Relaxed structures from a DFT study of these cases:
- a 2-atom Co cluster on α-cristobalite SiO2(101) with 4.9 Si-CH3 per nm²
- a single Co adatom on α-cristobalite SiO2(101) with 4.9 Si-CH3 per nm²
- a 3-atom Co cluster on α-cristobalite SiO2(101) with 4.9 Si-CH3 per nm²
- a 4-atom Co cluster on α-cristobalite SiO2(101) with 4.9 Si-CH3 per nm²
- a 5-atom Co cluster on α-cristobalite SiO2(101) with 4.9 Si-CH3 per nm²
- a 6-atom Co cluster on α-cristobalite SiO2(101) with 4.9 Si-CH3 per nm²

They can include metastable forms and reference structures, such as a clean host or a free molecule. Learned potentials proposed many of the starting structures, and made any amorphous part.

A slab (C8Co6H32O56Si32, net moment 14 μB), relaxed in r2SCAN+rVV10 with the first 40 atoms held:
134
Lattice="12.8567 0 0 -2.0524 12.6918 0 0 0 27.8" pbc="T T F"
H 7.08 2.814 2
H 3.353 5.987 2
H -0.375 9.16 2
H 8.755 12.333 2
H 1.73 0.184 2.474
H 10.859 3.357 2.474
H 7.132 6.53 2.474
H 3.405 9.703 2.474
O 5.86 1.102 3.332
O 2.133 4.275 3.332
O 11.262 7.448 3.332
O 7.535 10.621 3.332
Si 6.589 2.542 3.355
Si 2.862 5.715 3.355
Si -0.866 8.888 3.355
Si 8.264 12.061 3.355
Si 2.254 0.294 3.843
O 9.266 0.518 3.774
Si 11.383 3.467 3.843
O 5.539 3.691 3.774
Si 7.656 6.64 3.843
O 1.812 6.864 3.774
Si 3.929 9.813 3.843
O 10.942 10.037 3.774
O 0 2.816 3.898
O 9.129 5.989 3.898
O 5.402 9.162 3.898
O 1.675 12.335 3.898
Si 5.232 0.017 4.345
O 2.383 1.84 4.29
Si 1.505 3.19 4.345
O 11.512 5.013 4.29
Si 10.634 6.363 4.345
O 7.785 8.186 4.29
Si 6.907 9.536 4.345
O 4.058 11.359 4.29
O 7.806 2.577 4.414
O 4.078 5.75 4.414
O 0.351 8.923 4.414
O 9.48 12.096 4.414
Si 9.103 1.718 4.837
Si 1.647 8.066 4.837
Si 10.777 11.239 4.843
O 10.407 2.673 4.866
Si 5.376 4.892 4.852
O 6.681 5.845 4.866
O 2.953 9.017 4.865
O -0.774 12.192 4.864
O 5.301 0.619 5.841
O 1.538 3.811 5.839
O 10.687 6.983 5.84
O 6.941 10.175 5.835
O 8.884 1.101 6.307
O 1.416 7.459 6.309
O 10.565 10.647 6.325
O 5.185 4.319 6.356
Si 4.743 0.378 7.332
Si 0.995 3.555 7.336
O 9.37 5.306 7.343
Si 10.144 6.726 7.338
O 5.656 8.467 7.314
Si 6.406 9.9 7.334
O 0.244 2.129 7.377
O 1.889 11.674 7.388
O 3.737 1.594 7.674
O 11.001 0.582 7.813
Si 9.541 1.266 7.769
Si 5.815 4.492 7.835
O -0.021 4.729 7.766
O 3.528 6.953 7.797
Si 2.065 7.639 7.772
O 9.117 7.896 7.753
O -0.194 10.115 7.838
Si -1.653 10.805 7.799
O 5.372 11.053 7.797
O 7.274 3.813 7.913
O 9.707 2.829 8.155
O 2.241 9.198 8.164
O -1.485 12.36 8.222
Si 8.805 4.163 8.337
O 5.932 6.045 8.269
Si 5.002 7.379 8.32
O 5.937 0.407 8.423
Si 12.482 0.989 8.353
O 2.222 3.592 8.396
O 11.336 6.734 8.433
O 7.611 9.912 8.411
Si 1.297 10.509 8.353
O 8.562 0.55 8.828
Si 3.519 2.72 8.812
O 1.095 6.918 8.834
O 10.221 10.071 8.845
O 4.831 3.714 8.89
Si -0.181 5.916 8.87
Si 8.936 9.078 8.858
Si 5.212 12.267 8.875
H 4.3 9.077 9.871
C 4.841 8.134 10.004
C 12.379 1.557 10.105
C 8.864 4.691 10.106
C 1.245 11.007 10.126
H 11.503 2.197 10.229
H 8.055 5.429 10.271
H 0.39 11.66 10.31
H 0.395 2.131 10.421
H 9.806 5.146 10.408
H 2.142 11.54 10.443
H 2.471 1.279 10.474
C 3.323 1.964 10.477
H 5.784 8.387 10.499
C -0.286 5.279 10.591
C 8.756 8.428 10.568
C 5.064 11.713 10.622
H 8.69 3.795 10.723
H 11.875 4.448 10.704
H 4.166 7.553 10.677
H 7.949 7.697 10.666
H 12.267 0.707 10.781
H 4.209 1.385 10.75
H 1.134 10.125 10.76
H 4.223 11.047 10.809
H 0.705 4.933 10.899
H 9.681 7.938 10.883
H 5.976 11.196 10.929
Co 5.048 4.088 11.156
H 3.143 2.698 11.276
H -0.582 6.071 11.283
H 8.557 9.239 11.273
H 4.949 12.589 11.266
Co 5.384 6.293 11.538
Co 7.153 4.747 12.017
Co 3.988 5.209 12.936
Co 5.683 3.689 13.354
Co 6.054 5.914 13.684

A slab (C8Co6H32O56Si32, net moment 12 μB), relaxed in r2SCAN+rVV10 with the first 40 atoms held:
134
Lattice="12.8567 0 0 -2.0524 12.6918 0 0 0 27.8" pbc="T T F"
H 7.08 2.814 2
H 3.353 5.987 2
H -0.375 9.16 2
H 8.755 12.333 2
H 1.73 0.184 2.474
H 10.859 3.357 2.474
H 7.132 6.53 2.474
H 3.405 9.703 2.474
O 5.86 1.102 3.332
O 2.133 4.275 3.332
O 11.262 7.448 3.332
O 7.535 10.621 3.332
Si 6.589 2.542 3.355
Si 2.862 5.715 3.355
Si -0.866 8.888 3.355
Si 8.264 12.061 3.355
Si 2.254 0.294 3.843
O 9.266 0.518 3.774
Si 11.383 3.467 3.843
O 5.539 3.691 3.774
Si 7.656 6.64 3.843
O 1.812 6.864 3.774
Si 3.929 9.813 3.843
O 10.942 10.037 3.774
O 0 2.816 3.898
O 9.129 5.989 3.898
O 5.402 9.162 3.898
O 1.675 12.335 3.898
Si 5.232 0.017 4.345
O 2.383 1.84 4.29
Si 1.505 3.19 4.345
O 11.512 5.013 4.29
Si 10.634 6.363 4.345
O 7.785 8.186 4.29
Si 6.907 9.536 4.345
O 4.058 11.359 4.29
O 7.806 2.577 4.414
O 4.078 5.75 4.414
O 0.351 8.923 4.414
O 9.48 12.096 4.414
Si 9.098 1.721 4.836
Si 5.374 4.893 4.847
Si 1.649 8.065 4.848
Si 10.776 11.239 4.838
O 10.405 2.67 4.865
O 6.68 5.847 4.863
O 2.954 9.021 4.864
O -0.771 12.185 4.866
O 5.265 0.642 5.835
O 1.571 3.832 5.821
O 10.707 6.971 5.841
O 6.973 10.161 5.836
O 8.849 1.131 6.321
O 5.175 4.312 6.337
O 1.452 7.494 6.343
O 10.573 10.626 6.324
Si 1.072 3.603 7.339
Si 4.819 0.449 7.372
O 0.354 2.175 7.431
Si 10.214 6.8 7.365
Si 6.478 9.948 7.353
O 9.361 5.44 7.49
O 5.718 8.537 7.455
O 2.059 11.7 7.529
O 11.107 0.697 7.591
Si 9.65 1.357 7.701
O 0.037 4.784 7.715
O 9.295 8.082 7.719
Si -1.564 10.884 7.738
O 3.789 1.607 7.801
O 7.315 3.819 7.805
Si 5.848 4.492 7.797
O 3.596 7.002 7.813
Si 2.119 7.654 7.808
O -0.12 10.177 7.786
O 5.478 11.151 7.752
O 9.744 2.911 8.11
O -1.41 12.431 8.122
O 6.011 6.052 8.203
O 2.266 9.206 8.247
O 6.125 0.57 8.338
Si 12.514 1.06 8.417
O 2.323 3.71 8.362
Si 8.789 4.205 8.37
O 11.432 6.812 8.428
Si 5.075 7.368 8.379
O 7.714 10.026 8.404
Si 1.351 10.538 8.407
Si 5.317 12.35 8.827
O 8.774 0.557 8.869
Si 3.582 2.818 8.871
O 4.909 3.759 8.885
Si -0.126 5.924 8.857
O 1.175 6.899 8.877
Si 9.026 9.19 8.864
O 10.308 10.253 8.922
C 4.981 7.876 10.149
C 8.711 4.585 10.171
C 1.156 11.023 10.173
H 4.21 8.639 10.276
H 0.436 11.844 10.262
H 7.84 5.206 10.394
Co 10.208 11.786 10.411
Co 10.136 0.21 10.494
H 11.773 4.386 10.523
H 9.599 5.103 10.535
C -0.326 5.175 10.527
H 8.154 7.559 10.451
H 5.923 8.286 10.518
C 8.833 8.412 10.517
C 5.064 11.725 10.536
Co 12.185 1.358 10.628
H 2.356 1.617 10.625
C 3.288 2.189 10.572
H 4.233 11.018 10.563
H 2.088 11.356 10.632
H 8.616 3.655 10.736
H 0.619 4.718 10.833
H 4.712 7.023 10.775
H 0.774 10.183 10.758
H 4.105 1.543 10.901
H 9.797 8.046 10.878
H 5.956 11.206 10.902
H 4.849 12.537 11.234
H 3.21 3.017 11.28
H -0.602 5.91 11.285
H 8.441 9.117 11.254
Co 8.922 11.759 12.259
Co 0.081 0.221 12.413
Co 10.791 1.335 12.41
H 9.543 3.416 12.982
H 11.286 3.72 13.244
C 10.482 2.991 13.347
H 10.372 2.712 14.402

A slab (C8Co6H32O56Si32, net moment 14 μB), relaxed in PBEsol with the first 40 atoms held:
134
Lattice="12.8567 0 0 -2.0524 12.6918 0 0 0 27.8" pbc="T T F"
H 7.08 2.814 2
H 3.353 5.987 2
H -0.375 9.16 2
H 8.755 12.333 2
H 1.73 0.184 2.474
H 10.859 3.357 2.474
H 7.132 6.53 2.474
H 3.405 9.703 2.474
O 5.86 1.102 3.332
O 2.133 4.275 3.332
O 11.262 7.448 3.332
O 7.535 10.621 3.332
Si 6.589 2.542 3.355
Si 2.862 5.715 3.355
Si -0.866 8.888 3.355
Si 8.264 12.061 3.355
Si 2.254 0.294 3.843
O 9.266 0.518 3.774
Si 11.383 3.467 3.843
O 5.539 3.691 3.774
Si 7.656 6.64 3.843
O 1.812 6.864 3.774
Si 3.929 9.813 3.843
O 10.942 10.037 3.774
O 0 2.816 3.898
O 9.129 5.989 3.898
O 5.402 9.162 3.898
O 1.675 12.335 3.898
Si 5.232 0.017 4.345
O 2.383 1.84 4.29
Si 1.505 3.19 4.345
O 11.512 5.013 4.29
Si 10.634 6.363 4.345
O 7.785 8.186 4.29
Si 6.907 9.536 4.345
O 4.058 11.359 4.29
O 7.806 2.577 4.414
O 4.078 5.75 4.414
O 0.351 8.923 4.414
O 9.48 12.096 4.414
Si 1.65 8.067 4.849
Si 9.106 1.718 4.851
O 10.414 2.674 4.883
Si 5.377 4.888 4.866
O 6.686 5.845 4.883
O 2.96 9.019 4.882
Si 10.78 11.239 4.854
O -0.767 12.194 4.881
O 1.534 3.807 5.849
O 6.945 10.163 5.849
O 5.302 0.608 5.853
O 10.681 6.982 5.852
O 8.881 1.122 6.338
O 1.417 7.472 6.334
O 10.562 10.655 6.345
O 5.185 4.298 6.375
Si 4.766 0.398 7.364
O 0.274 2.13 7.443
Si 1.013 3.565 7.364
O 9.369 5.295 7.361
Si 10.142 6.722 7.359
O 5.637 8.49 7.376
Si 6.416 9.911 7.361
O 1.903 11.698 7.477
O 3.771 1.638 7.685
O 11.019 0.589 7.822
Si 9.554 1.278 7.805
O -0.015 4.739 7.791
O 3.527 6.947 7.837
Si 2.068 7.656 7.806
O 9.104 7.888 7.79
O -0.177 10.115 7.847
Si -1.641 10.809 7.823
O 5.384 11.082 7.804
Si 5.821 4.492 7.859
O 7.276 3.794 7.959
O 9.723 2.838 8.229
O 2.265 9.213 8.221
O 5.957 6.054 8.255
O -1.469 12.36 8.278
O 5.974 0.455 8.447
Si 12.489 0.99 8.412
O 2.25 3.638 8.419
Si 8.806 4.172 8.389
Si 5.005 7.374 8.368
O 7.624 9.928 8.445
Si 1.299 10.517 8.42
O 11.332 6.738 8.465
O 8.598 0.549 8.886
Si 3.522 2.729 8.86
Si -0.179 5.922 8.907
O 1.093 6.94 8.878
Si 8.945 9.078 8.901
O 10.245 10.061 8.879
Si 5.231 12.279 8.907
O 4.838 3.747 8.966
C 8.868 4.751 10.148
C 4.885 7.984 10.116
C 12.348 1.525 10.174
H 8.141 5.603 10.228
H 4.471 9.003 10.163
C 1.193 10.964 10.206
H 11.519 2.243 10.273
H 0.375 11.682 10.37
H 2.422 1.252 10.465
C 3.281 1.941 10.502
H 9.859 5.104 10.464
H 0.404 2.007 10.554
C -0.283 5.299 10.639
H 5.882 8.019 10.616
C 8.793 8.476 10.634
H 2.119 11.416 10.591
C 5.049 11.695 10.644
H 4.154 7.326 10.663
H 12.122 0.659 10.816
H 4.173 1.359 10.786
H 8.562 3.885 10.79
H 11.873 4.461 10.762
H 7.977 7.753 10.808
H 0.976 10.063 10.801
H 4.168 11.054 10.796
H 9.734 7.99 10.936
H 0.716 4.956 10.956
H 5.943 11.131 10.952
Co 5.208 4.231 11.081
H 3.109 2.683 11.304
H -0.582 6.11 11.323
H 8.632 9.328 11.314
H 4.955 12.566 11.313
Co 7.201 4.953 11.843
Co 5.44 6.367 11.796
Co 4.271 4.917 13.036
Co 6.001 3.527 13.096
Co 6.255 5.638 13.767

A slab (C8Co6H32O56Si32, net moment 14 μB), relaxed in rev-vdW-DF2 with the first 40 atoms held:
134
Lattice="12.8567 0 0 -2.0524 12.6918 0 0 0 27.8" pbc="T T F"
H 7.08 2.814 2
H 3.353 5.987 2
H -0.375 9.16 2
H 8.755 12.333 2
H 1.73 0.184 2.474
H 10.859 3.357 2.474
H 7.132 6.53 2.474
H 3.405 9.703 2.474
O 5.86 1.102 3.332
O 2.133 4.275 3.332
O 11.262 7.448 3.332
O 7.535 10.621 3.332
Si 6.589 2.542 3.355
Si 2.862 5.715 3.355
Si -0.866 8.888 3.355
Si 8.264 12.061 3.355
Si 2.254 0.294 3.843
O 9.266 0.518 3.774
Si 11.383 3.467 3.843
O 5.539 3.691 3.774
Si 7.656 6.64 3.843
O 1.812 6.864 3.774
Si 3.929 9.813 3.843
O 10.942 10.037 3.774
O 0 2.816 3.898
O 9.129 5.989 3.898
O 5.402 9.162 3.898
O 1.675 12.335 3.898
Si 5.232 0.017 4.345
O 2.383 1.84 4.29
Si 1.505 3.19 4.345
O 11.512 5.013 4.29
Si 10.634 6.363 4.345
O 7.785 8.186 4.29
Si 6.907 9.536 4.345
O 4.058 11.359 4.29
O 7.806 2.577 4.414
O 4.078 5.75 4.414
O 0.351 8.923 4.414
O 9.48 12.096 4.414
Si 9.104 1.715 4.855
O 10.416 2.672 4.892
Si 5.376 4.886 4.875
O 6.688 5.843 4.893
Si 1.648 8.063 4.855
O 2.961 9.019 4.891
Si 10.778 11.236 4.86
O -0.766 12.193 4.891
O 1.535 3.817 5.849
O 10.688 7.002 5.849
O 6.95 10.184 5.846
O 5.31 0.616 5.853
O 8.864 1.095 6.333
O 1.406 7.443 6.33
O 10.549 10.634 6.346
O 5.179 4.299 6.39
O 9.374 5.279 7.314
Si 10.135 6.718 7.35
O 5.653 8.459 7.317
Si 4.758 0.401 7.36
O 0.282 2.119 7.437
Si 1.004 3.568 7.362
Si 6.404 9.901 7.351
O 1.886 11.698 7.459
O 3.762 1.647 7.674
O 11.023 0.554 7.794
Si 9.556 1.248 7.794
O -0.04 4.733 7.788
O 3.537 6.914 7.817
Si 2.078 7.63 7.795
O 9.077 7.867 7.795
O -0.178 10.078 7.835
Si -1.642 10.78 7.822
O 5.354 11.054 7.815
Si 5.822 4.479 7.877
O 7.28 3.774 7.963
O 9.739 2.815 8.2
O 2.284 9.198 8.181
O 5.967 6.039 8.301
O -1.455 12.338 8.27
Si 12.492 0.966 8.396
O 2.241 3.655 8.424
Si 8.825 4.156 8.358
Si 5.014 7.373 8.352
Si 1.304 10.494 8.396
O 5.958 0.446 8.46
O 11.318 6.738 8.473
O 7.603 9.917 8.455
O 8.599 0.524 8.883
Si 3.508 2.729 8.863
Si -0.186 5.919 8.909
O 1.097 6.931 8.88
Si 8.926 9.063 8.908
O 10.238 10.04 8.884
Si 5.219 12.264 8.916
O 4.835 3.736 8.991
H 4.229 8.97 10.034
C 8.947 4.76 10.11
C 4.861 8.071 10.061
C 12.32 1.488 10.165
C 1.205 10.917 10.197
H 2.45 1.099 10.319
H 11.489 2.201 10.263
H 9.917 5.214 10.341
H 8.158 5.53 10.262
H 0.33 11.553 10.396
C 3.207 1.884 10.475
H 5.829 8.339 10.509
H 0.367 1.963 10.569
C -0.272 5.284 10.646
H 2.095 11.442 10.568
H 4.342 7.326 10.701
C 8.78 8.459 10.651
C 5.053 11.697 10.668
H 12.086 0.612 10.789
H 8.793 3.889 10.784
H 11.907 4.43 10.768
H 7.968 7.738 10.828
H 1.084 9.991 10.78
H 4.2 11.027 10.835
H 4.123 1.405 10.85
H 9.725 7.977 10.949
H 0.736 4.965 10.955
H 5.967 11.172 10.981
Co 5.263 4.182 11.159
H 2.85 2.571 11.256
H -0.59 6.081 11.335
H 8.622 9.313 11.329
H 4.93 12.577 11.319
Co 7.28 4.8 12.004
Co 5.504 6.181 12.23
Co 6.104 3.169 13.036
Co 4.346 4.546 13.244
Co 6.372 5.168 14.053
